Relaxed surfaces of CuLi2Te3Cs3 (Cmme)

Miller indices refer to the conventional cell with roughly a = 7.0 Å, b = 21.7 Å, c = 8.2 Å. A slab's termination, or an adsorbate's site, needn't be the most stable one. Unless it was free, the lattice is the bulk crystal's, which may come from another functional.

A (001) slab (12 Cs, 4 Cu, 8 Li and 12 Te atoms), relaxed in r2SCAN+rVV10 with the first 12 atoms held:
36
Lattice="7.1727 0 0 -3.5864 10.7673 0 0 0 30.337" pbc="T T F"
Te 0 5.384 12.498
Te 3.586 1.936 12.552
Te 3.586 8.832 12.552
Cs 0 1.763 13.825
Cs 0 9.004 13.825
Cs 3.586 5.384 13.894
Cs 0 5.384 16.443
Cs 3.586 1.763 16.512
Cs 3.586 9.004 16.512
Te 0 1.936 17.785
Te 3.586 5.384 17.839
Te 0 8.832 17.785
Cs 0 5.384 8.245
Cs 3.586 1.769 8.294
Cs 3.586 8.998 8.294
Te 0 1.937 9.53
Te 0 8.83 9.53
Te 3.586 5.384 9.594
Cu 0 0.007 11.047
Li 1.795 3.635 11.048
Li 5.377 3.635 11.048
Li -1.795 7.133 11.048
Li 1.795 7.133 11.048
Cu 0 10.76 11.047
Cu 3.586 0.007 19.29
Li 1.791 3.635 19.289
Li 5.382 3.635 19.289
Li -1.791 7.133 19.289
Li 1.791 7.133 19.289
Cu 3.586 10.76 19.29
Te 0 5.384 20.743
Te 3.586 1.937 20.807
Te 3.586 8.83 20.807
Cs 0 1.769 22.043
Cs 0 8.998 22.043
Cs 3.586 5.384 22.092

A (011) slab (18 Cs, 6 Cu, 12 Li and 18 Te atoms), relaxed in r2SCAN+rVV10 with the first 26 atoms held:
54
Lattice="7.1727 0 0 0 23.062 0 0 0 30.547" pbc="T T F"
Li 1.793 19.667 12.721
Li 5.38 19.667 12.721
Te 3.586 14.275 13.171
Cs 3.586 10.365 13.305
Cs 0 2.643 13.388
Te 0 21.795 13.523
Li 1.793 16.403 13.972
Li 5.38 16.403 13.972
Cs 0 6.96 14.537
Te 0 10.66 14.556
Te 3.586 18.556 14.706
Cs 3.586 22.412 14.65
Cu 0 13.008 15.274
Cu 3.586 13.008 15.274
Te 3.586 7.46 15.841
Cs 3.586 3.604 15.897
Te 0 15.356 15.991
Cs 0 19.056 16.01
Li 1.793 9.613 16.575
Li 5.38 9.613 16.575
Te 0 4.221 17.024
Cs 0 0.311 17.159
Cs 3.586 15.651 17.242
Te 3.586 11.741 17.376
Li 1.793 6.349 17.826
Li 5.38 6.349 17.826
Cs 3.586 0.541 8.187
Te 0 1.139 9.217
Cs 0 20.326 9.448
Li 1.449 3.209 10.316
Li 5.724 3.209 10.316
Cs 3.586 16.996 10.718
Te 3.586 20.704 10.691
Te 0 5.408 10.941
Cu 0 23.028 11.387
Cu 3.586 23.051 11.399
Te 3.586 2.391 11.938
Cs 3.586 6.177 11.907
Te 0 17.519 11.978
Cs 0 13.648 12.057
Cs 0 12.368 18.49
Te 3.586 0.563 18.609
Te 0 8.496 18.569
Cs 3.586 19.839 18.64
Cu 3.586 2.965 19.148
Cu 0 2.988 19.16
Te 0 20.608 19.606
Cs 3.586 9.02 19.829
Te 3.586 5.312 19.856
Li 1.449 22.807 20.231
Li 5.724 22.807 20.231
Cs 0 5.689 21.099
Te 0 1.815 21.33
Cs 3.586 2.413 22.36

A (041) slab (36 Cs, 12 Cu, 24 Li and 36 Te atoms), relaxed in r2SCAN+rVV10 with the first 40 atoms held:
108
Lattice="14.3455 0 0 -3.5864 19.7078 0 0 0 29.9083" pbc="T T F"
Te 0 4.161 12.699
Te 7.173 4.161 12.699
Te 0 10.473 12.7
Te 7.173 10.473 12.7
Li 1.793 1.986 13.368
Li 5.38 1.986 13.368
Li 8.966 1.986 13.368
Li 12.552 1.986 13.368
Cs 0 18.34 13.415
Cs 7.173 18.34 13.415
Cs 3.586 5.33 13.462
Cs 10.759 5.33 13.462
Te 3.586 19.501 13.967
Te 10.759 19.501 13.967
Te 3.586 13.002 14.35
Te 10.759 13.002 14.35
Cs 0 7.465 14.855
Cs 7.173 7.465 14.855
Li -1.793 10.809 14.949
Li 1.793 10.809 14.949
Li 5.38 10.809 14.949
Li 8.966 10.809 14.949
Cs 0 14.163 14.901
Cs 7.173 14.163 14.901
Te 3.586 2.322 15.617
Te 10.759 2.322 15.617
Te 3.586 8.635 15.617
Te 10.759 8.635 15.617
Cu 0 0 16.413
Cu 3.586 0 16.413
Cu 7.173 0 16.413
Cu 10.759 0 16.413
Cs 3.586 16.413 16.369
Cs 10.759 16.413 16.369
Cs 0 3.295 16.457
Cs 7.173 3.295 16.457
Te 0 11.073 17.208
Te 7.173 11.073 17.208
Te 0 17.386 17.209
Te 7.173 17.386 17.209
Cs 0.034 18.134 8.625
Cs 7.207 18.134 8.625
Te 3.635 16.996 8.67
Te 10.808 16.996 8.67
Cs -0.183 11.536 8.963
Cs 6.99 11.536 8.963
Li 2.104 14.879 9.332
Li 9.277 14.879 9.332
Li -2.189 14.788 9.415
Li 4.984 14.788 9.415
Te 3.414 12.503 9.483
Te 10.587 12.503 9.483
Te 3.601 6.032 9.883
Te 10.774 6.032 9.883
Cs 0.009 0.675 10.232
Cs 7.181 0.675 10.232
Cs 0.021 7.187 10.203
Cs 7.194 7.187 10.203
Li 2.12 3.935 10.735
Li 5.069 3.933 10.737
Li 9.293 3.935 10.735
Li 12.242 3.933 10.737
Te 3.591 1.647 11.145
Te 10.764 1.647 11.145
Te 0.013 15.023 11.109
Te 7.186 15.023 11.109
Cs 3.586 9.444 11.799
Cs 10.758 9.444 11.799
Cu 0.71 12.747 11.925
Cu 7.883 12.747 11.925
Cu 3.205 12.797 11.919
Cu 10.378 12.797 11.919
Cs 3.587 16.147 12.284
Cs 10.76 16.147 12.284
Cs 3.716 5.569 17.715
Cs 10.888 5.569 17.715
Li 1.825 8.931 17.88
Li 8.998 8.931 17.88
Li 5.351 9.018 17.876
Li 12.524 9.018 17.876
Cs 3.568 12.306 18.067
Cs 10.741 12.306 18.067
Te -0.003 6.604 18.432
Te 7.17 6.604 18.432
Te 7.081 0.35 18.869
Te 14.253 0.35 18.869
Li -2.131 17.747 19.106
Li 2.055 17.722 19.129
Li 5.042 17.747 19.106
Li 9.228 17.722 19.129
Cs 3.435 1.476 19.387
Cs 10.608 1.476 19.387
Cs -0.02 14.324 19.748
Cs 7.153 14.324 19.748
Te 3.571 15.654 19.951
Te 10.744 15.654 19.951
Cu 1.543 5.866 20.144
Cu 8.716 5.866 20.144
Te 3.637 9.29 20.123
Te 10.81 9.29 20.123
Cu 3.523 7.035 20.992
Cu 10.696 7.035 20.992
Cs 0.038 9.104 21.291
Cs 7.211 9.104 21.291
Cs -0.515 3.498 21.394
Cs 6.658 3.498 21.394
Te 3.097 4.704 21.663
Te 10.27 4.704 21.663

A (010) slab (6 Cs, 2 Cu, 4 Li and 6 Te atoms), relaxed in r2SCAN+rVV10 with the first 8 atoms held:
18
Lattice="7.1727 0 0 0 8.2532 0 0 0 27.1473" pbc="T T F"
Li 1.793 0 11.686
Li 5.38 0 11.686
Te 0 1.51 13.386
Te 3.586 6.743 13.386
Cs 3.586 2.783 13.558
Cs 0 5.47 13.558
Cu 0 0 15.322
Cu 3.586 0 15.322
Li 5.38 0 8.766
Cs 0.126 2.82 9.827
Cs 3.46 5.433 9.827
Te 3.667 1.525 9.954
Te 7.092 6.728 9.954
Te 3.545 1.658 17.155
Cs 0.073 2.809 17.218
Cs 3.513 5.444 17.218
Te 0.041 6.595 17.155
Li 5.38 0 17.584

A (010) slab (6 Cs, 2 Cu, 4 Li and 6 Te atoms), relaxed in r2SCAN+rVV10 with the first 10 atoms held:
18
Lattice="7.1727 0 0 0 8.2532 0 0 0 27.1473" pbc="T T F"
Te 0 1.51 11.638
Te 3.586 6.743 11.638
Cs 3.586 2.783 11.81
Cs 0 5.47 11.81
Cu 0 0 13.574
Cu 3.586 0 13.574
Cs 0 2.783 15.337
Cs 3.586 5.47 15.337
Te 3.586 1.51 15.509
Te 0 6.743 15.509
Cs 3.586 5.846 7.646
Te 0 6.765 8.34
Li 1.482 8.012 10.173
Li 5.691 8.012 10.173
Li 1.482 0.241 16.975
Li 5.691 0.241 16.975
Te 0 1.488 18.807
Cs 3.586 2.408 19.501

A (001) slab (18 Cs, 6 Cu, 12 Li and 18 Te atoms), relaxed in r2SCAN+rVV10 with the first 18 atoms held:
54
Lattice="7.1727 0 0 -3.5864 10.7673 0 0 0 38.5902" pbc="T T F"
Cs 0 5.384 16.443
Cs 3.586 1.763 16.512
Cs 3.586 9.004 16.512
Te 0 1.936 17.785
Te 3.586 5.384 17.839
Te 0 8.832 17.785
Cu 0 0 19.295
Cu 3.586 0 19.295
Li 1.793 3.636 19.295
Li 5.38 3.636 19.295
Li -1.793 7.132 19.295
Li 1.793 7.132 19.295
Te 3.586 1.936 20.805
Te 0 5.384 20.751
Te 3.586 8.832 20.805
Cs 0 1.763 22.079
Cs 3.586 5.384 22.147
Cs 0 9.004 22.079
Cs 0 5.384 8.239
Cs 3.586 1.765 8.289
Cs 3.586 9.002 8.289
Te 0 1.941 9.522
Te 0 8.827 9.522
Te 3.586 5.384 9.586
Cu 0 0.014 11.043
Li 1.797 3.634 11.045
Li 5.375 3.634 11.045
Li -1.797 7.133 11.045
Li 1.797 7.133 11.045
Cu 0 10.753 11.043
Te 3.586 1.924 12.549
Te 0 5.384 12.493
Te 3.586 8.843 12.549
Cs 0 1.771 13.828
Cs 0 8.997 13.828
Cs 3.586 5.384 13.889
Cs 0 5.384 24.702
Cs 3.586 1.771 24.762
Cs 3.586 8.997 24.762
Te 0 1.924 26.041
Te 0 8.843 26.041
Te 3.586 5.384 26.098
Cu 3.586 0.014 27.547
Li 1.789 3.634 27.545
Li 5.384 3.634 27.545
Li -1.789 7.133 27.545
Li 1.789 7.133 27.545
Cu 3.586 10.753 27.547
Te 0 5.384 29.004
Te 3.586 1.941 29.068
Te 3.586 8.827 29.068
Cs 0 1.765 30.301
Cs 0 9.002 30.301
Cs 3.586 5.384 30.351
